Relaxed structures: Ru(0001) on Ta2O5(110) (B-type pentoxide structure)

The metal film is strained to fit the substrate, and the learned potential PET-MAD placed it. DFT then relaxed the substrate's upper half and the film's two nearest planes, with the rest of the film rigid.

The substrate's slab alone (20 O and 8 Ta atoms), relaxed in r2SCAN+rVV10:
28
Lattice="5.5122 0 0 -1.5685 6.6522 0 0 0 27.8898" pbc="T T F"
O -0.274 4.627 5.5
O 0.276 0.993 5.628
Ta 0.214 2.833 6.097
O 2.724 0.577 6.55
O 1.899 3.075 6.663
Ta -0.492 6.116 6.748
O 4.558 2.713 7.479
O 3.505 5.5 7.644
Ta 2.895 1.831 7.968
O 0.696 5.204 8.106
O 1.092 0.965 8.439
O 3.882 0.627 9.082
O 2.566 3.295 9.241
Ta 2.202 5.169 9.203
Ta 0.146 1.119 10.227
O -0.124 2.958 10.177
O 4.007 5.627 10.222
O 1.281 5.306 10.94
O 1.683 1.063 11.292
Ta -0.528 4.467 11.387
O 4.392 0.755 11.743
O 3.33 3.564 11.882
Ta 2.853 0.144 12.632
O 0.467 3.209 12.716
O -0.37 5.695 12.822
Ta 2.157 3.432 13.263
O 2.087 5.272 13.744
O 2.643 1.638 13.87

The strained film alone (24 Ru atoms), relaxed in r2SCAN+rVV10:
24
Lattice="5.5122 0 0 -1.5685 6.6522 0 0 0 27.8898" pbc="T T F"
Ru 1.734 1.058 16.007
Ru 4.49 1.058 16.007
Ru 0.292 3.276 16.007
Ru 3.049 3.276 16.007
Ru -1.149 5.493 16.007
Ru 1.607 5.493 16.007
Ru 0.357 0.354 18.081
Ru 3.113 0.354 18.081
Ru 1.671 2.571 18.081
Ru 4.428 2.571 18.081
Ru 0.23 4.789 18.081
Ru 2.986 4.789 18.081
Ru 1.731 1.056 20.226
Ru 4.487 1.056 20.226
Ru 0.289 3.273 20.226
Ru 3.046 3.273 20.226
Ru -1.152 5.49 20.226
Ru 1.604 5.49 20.226
Ru 0.374 0.316 22.354
Ru 3.13 0.316 22.354
Ru 1.689 2.534 22.354
Ru 4.445 2.534 22.354
Ru 0.247 4.751 22.354
Ru 3.003 4.751 22.354
